Relaxed structures: Immm Na2PtO2(001) on I-42d CuInS2(110)

6 cells of Na2PtO2(001) on 2 of CuInS2(110), with [210] along [1-10]; the film is strained by +1.6% and −0.6% in the plane and −0.3% along its normal. The learned potential PET-MAD placed the film on the substrate, for up to three pairs of terminations. DFT then relaxed up to 6 Å on each side of the interface, with the rest of the substrate held and the rest of the film rigid, and the same atoms of each slab alone.

The interface (24 Cu, 24 In, 48 Na, 48 O, 24 Pt and 48 S atoms), relaxed in r2SCAN+rVV10:
216
Lattice="4.4591 6.3681 0 -9.0945 6.3681 0 0 0 56" pbc="T T F"
S 1.046 3.769 7.491
S -1.272 10.137 7.491
S -1.075 0.843 7.615
S -3.393 7.211 7.615
In -5.427 5.997 8.223
In 1.35 5.997 8.223
Cu -0.854 2.984 8.291
Cu -3.172 9.352 8.291
Cu -4.719 3.312 9.473
Cu 2.058 3.312 9.473
S -2.435 3.916 9.56
In -9.027 6.399 9.64
In -2.251 6.399 9.64
S -4.753 10.284 9.56
S -6.765 7.344 9.78
S 0.012 7.344 9.78
S -5.639 4.064 11.465
S 1.138 4.064 11.465
In -1.183 3.179 11.575
Cu -5.688 6.367 11.575
Cu 1.089 6.367 11.575
In -3.501 9.547 11.575
S -3.504 7.072 11.7
S 3.273 7.072 11.7
S -6.908 7.072 13.411
S -0.131 7.072 13.411
Cu 0 0 13.524
In -4.547 3.184 13.524
In 2.229 3.184 13.524
Cu -2.318 6.368 13.524
S -2.231 4.072 13.637
S -4.549 10.441 13.637
S -1.072 0.888 15.355
S -3.39 7.256 15.355
Cu -1.159 3.184 15.468
In -5.706 6.368 15.468
In 1.071 6.368 15.468
Cu -3.477 9.552 15.468
S 1.028 3.888 15.581
S -1.29 10.256 15.581
S -2.36 3.888 17.298
S -4.678 10.256 17.298
In 0 0 17.411
Cu -4.547 3.184 17.411
Cu 2.23 3.184 17.411
In -2.318 6.368 17.411
S -6.778 7.256 17.524
S -0.001 7.257 17.524
S -5.619 4.072 19.242
S 1.157 4.073 19.242
In -1.159 3.184 19.355
Cu -5.706 6.368 19.355
Cu 1.071 6.368 19.355
In -3.477 9.552 19.355
S -3.519 7.072 19.467
S 3.257 7.072 19.467
S -6.908 7.072 21.185
S -0.131 7.072 21.185
Cu 0 0 21.298
In -4.547 3.184 21.298
In 2.23 3.184 21.298
Cu -2.318 6.368 21.298
S -2.231 4.072 21.411
S -4.549 10.441 21.411
S -1.072 0.888 23.129
S -3.39 7.256 23.129
Cu -1.159 3.184 23.242
In -5.706 6.368 23.242
In 1.071 6.368 23.242
Cu -3.477 9.552 23.242
S 1.028 3.888 23.355
S -1.29 10.256 23.355
S -4.73 10.263 25
S -2.313 3.864 25.102
Cu -4.532 3.238 25.246
Cu 2.186 3.186 25.236
In -2.342 6.342 25.181
In 4.446 6.361 25.175
S -6.804 7.259 25.306
S -0.026 7.278 25.285
S -5.721 4.16 27.002
In -3.552 9.534 27.041
In -0.959 3.252 27.138
S 1.307 4.158 27.128
Cu 1.016 6.464 27.196
S -3.663 7.063 27.169
S 3.26 7.137 27.233
Cu -5.929 6.487 27.312
In 0.205 8.975 28.232
Cu -2.144 6.133 28.468
Cu -8.613 6.291 28.453
S -2.376 3.981 29.049
S -0.16 6.785 29.14
S -4.363 10.509 29.111
S -6.814 7.295 29.235
In 2.366 3.38 29.342
Na -2.645 9.275 31.232
Na 1.817 6.236 31.294
Na 0.478 0.758 31.379
O 2.477 3.935 31.428
Na -1.115 5.07 31.389
Na -3.998 4.013 31.467
O -0.451 2.861 31.632
Na -5.577 8.05 31.632
O -3.417 11.366 31.723
O -2.012 7.146 31.802
O 1.009 8.248 31.75
O -4.932 5.962 31.855
Pt 1.053 3.386 32.862
Pt -5.002 10.826 32.851
Pt -1.915 2.353 32.979
Pt -0.465 7.665 33.035
Pt -6.465 5.49 33.073
Pt -3.454 6.563 33.105
O 2.58 3.915 34.148
O -0.341 2.871 34.241
O 1.071 8.181 34.317
O -3.641 11.304 34.251
O -4.967 6.024 34.409
O -1.933 7.119 34.373
Na 0.351 0.731 34.635
Na -1.199 4.982 34.647
Na 1.799 6.041 34.611
Na -2.732 9.222 34.632
Na -4.197 3.914 34.669
Na -5.735 8.155 34.68
Na -1.889 2.331 35.993
Na 1.105 3.395 35.96
Na -6.492 5.5 36.037
Na -0.436 7.638 36.033
Na -5.063 10.803 35.981
Na -3.451 6.574 36.059
O -2.686 4.436 36.363
O 0.316 5.498 36.356
O 3.311 6.569 36.352
O -7.247 7.637 36.355
O -4.244 8.706 36.36
O -1.241 9.755 36.364
Pt 0.353 0.731 37.658
Pt -4.194 3.915 37.658
Pt -1.192 4.976 37.658
Pt 1.81 6.037 37.658
Pt -5.739 8.16 37.658
Pt -2.737 9.221 37.658
O -2.693 4.443 38.966
O 0.309 5.504 38.966
O 3.312 6.565 38.966
O -7.24 7.627 38.966
O -4.238 8.688 38.966
O -1.236 9.749 38.966
Na -1.92 2.321 39.301
Na 1.082 3.382 39.301
Na -6.467 5.505 39.301
Na -3.465 6.566 39.301
Na -0.463 7.628 39.301
Na -5.01 10.812 39.301
Na 0.353 0.729 40.675
Na -4.194 3.913 40.675
Na -1.192 4.975 40.675
Na 1.81 6.036 40.675
Na -5.739 8.159 40.675
Na -2.737 9.22 40.675
O -0.421 2.852 41.009
O 2.582 3.913 41.009
O -4.968 6.036 41.009
O -1.966 7.097 41.009
O 1.036 8.159 41.009
O -3.511 11.343 41.009
Pt -1.92 2.322 42.318
Pt 1.082 3.384 42.318
Pt -6.468 5.507 42.318
Pt -3.465 6.568 42.318
Pt -0.463 7.629 42.318
Pt -5.011 10.813 42.318
O -0.419 2.851 43.626
O 2.583 3.912 43.626
O -4.966 6.035 43.626
O -1.964 7.096 43.626
O 1.038 8.158 43.626
O -3.509 11.341 43.626
Na 0.354 0.729 43.994
Na -4.194 3.913 43.994
Na -1.191 4.974 43.994
Na 1.811 6.035 43.994
Na -5.739 8.158 43.994
Na -2.737 9.219 43.994
Na -1.922 2.319 45.326
Na 1.081 3.38 45.326
Na -6.469 5.503 45.326
Na -3.467 6.565 45.326
Na -0.465 7.626 45.326
Na -5.012 10.81 45.326
O -2.69 4.443 45.725
O 0.312 5.504 45.725
O 3.314 6.566 45.725
O -7.237 7.627 45.725
O -4.235 8.688 45.725
O -1.233 9.75 45.725
Pt 0.355 0.734 47.037
Pt -4.192 3.918 47.037
Pt -1.19 4.979 47.037
Pt 1.812 6.041 47.037
Pt -5.737 8.163 47.037
Pt -2.735 9.225 47.037
O -2.695 4.46 48.32
O 0.307 5.522 48.32
O 3.309 6.583 48.32
O -7.242 7.644 48.32
O -4.24 8.706 48.32
O -1.238 9.767 48.32
Na -1.929 2.334 48.502
Na 1.073 3.396 48.502
Na -6.476 5.518 48.502
Na -3.474 6.58 48.502
Na -0.472 7.641 48.502
Na -5.019 10.825 48.502

The strained slab of Immm Na2PtO2(001) alone (48 Na, 48 O and 24 Pt atoms), relaxed in r2SCAN+rVV10:
120
Lattice="4.4591 6.3681 0 -9.0945 6.3681 0 0 0 30.24" pbc="T T F"
Na 0.336 0.744 6.632
Na -4.212 3.929 6.632
Na -1.209 4.99 6.631
Na 1.792 6.052 6.633
Na -5.756 8.175 6.631
Na -2.754 9.235 6.632
O -0.428 2.871 6.791
O 2.574 3.933 6.791
O -4.975 6.056 6.79
O -1.973 7.117 6.791
O 1.029 8.178 6.791
O -3.518 11.362 6.791
Pt -1.926 2.333 8.083
Pt 1.076 3.394 8.083
Pt -6.473 5.517 8.083
Pt -3.471 6.578 8.083
Pt -0.469 7.639 8.083
Pt -5.017 10.823 8.083
O -0.422 2.854 9.397
O 2.58 3.916 9.397
O -4.969 6.038 9.397
O -1.967 7.099 9.397
O 1.035 8.161 9.397
O -3.512 11.345 9.397
Na 0.351 0.732 9.788
Na -4.196 3.916 9.788
Na -1.194 4.978 9.788
Na 1.809 6.039 9.789
Na -5.741 8.162 9.789
Na -2.739 9.223 9.789
Na -1.922 2.323 11.116
Na 1.08 3.384 11.115
Na -6.468 5.508 11.115
Na -3.467 6.569 11.115
Na -0.465 7.63 11.115
Na -5.012 10.814 11.115
O -2.695 4.446 11.485
O 0.307 5.507 11.485
O 3.31 6.568 11.485
O -7.242 7.629 11.485
O -4.24 8.691 11.485
O -1.238 9.752 11.485
Pt 0.353 0.726 12.786
Pt -4.194 3.91 12.786
Pt -1.192 4.972 12.786
Pt 1.81 6.033 12.786
Pt -5.739 8.156 12.786
Pt -2.737 9.217 12.786
O -2.693 4.439 14.095
O 0.309 5.5 14.095
O 3.311 6.561 14.095
O -7.24 7.623 14.095
O -4.238 8.684 14.095
O -1.236 9.745 14.095
Na -1.92 2.317 14.429
Na 1.082 3.378 14.429
Na -6.467 5.501 14.429
Na -3.465 6.562 14.429
Na -0.463 7.623 14.429
Na -5.01 10.807 14.429
Na 0.353 0.725 15.803
Na -4.194 3.909 15.803
Na -1.192 4.971 15.803
Na 1.81 6.032 15.803
Na -5.74 8.155 15.803
Na -2.737 9.216 15.803
O -0.421 2.848 16.138
O 2.581 3.909 16.138
O -4.968 6.032 16.138
O -1.966 7.093 16.138
O 1.036 8.154 16.138
O -3.511 11.338 16.138
Pt -1.921 2.318 17.446
Pt 1.082 3.38 17.446
Pt -6.468 5.502 17.446
Pt -3.466 6.564 17.446
Pt -0.464 7.625 17.446
Pt -5.011 10.809 17.446
O -0.419 2.847 18.755
O 2.583 3.908 18.755
O -4.966 6.031 18.755
O -1.964 7.092 18.755
O 1.038 8.153 18.755
O -3.509 11.337 18.755
Na 0.354 0.724 19.122
Na -4.194 3.909 19.122
Na -1.192 4.97 19.122
Na 1.81 6.031 19.122
Na -5.739 8.154 19.122
Na -2.737 9.215 19.122
Na -1.922 2.315 20.454
Na 1.08 3.376 20.454
Na -6.469 5.499 20.454
Na -3.467 6.56 20.454
Na -0.465 7.622 20.454
Na -5.012 10.806 20.454
O -2.69 4.439 20.854
O 0.312 5.5 20.854
O 3.314 6.562 20.854
O -7.238 7.623 20.854
O -4.235 8.684 20.854
O -1.233 9.746 20.854
Pt 0.355 0.73 22.165
Pt -4.192 3.914 22.165
Pt -1.19 4.975 22.165
Pt 1.812 6.036 22.165
Pt -5.738 8.159 22.165
Pt -2.736 9.22 22.165
O -2.695 4.456 23.448
O 0.307 5.517 23.448
O 3.309 6.579 23.448
O -7.242 7.64 23.448
O -4.24 8.702 23.448
O -1.238 9.763 23.448
Na -1.929 2.33 23.63
Na 1.073 3.391 23.63
Na -6.477 5.514 23.63
Na -3.475 6.575 23.63
Na -0.472 7.637 23.63
Na -5.02 10.821 23.63
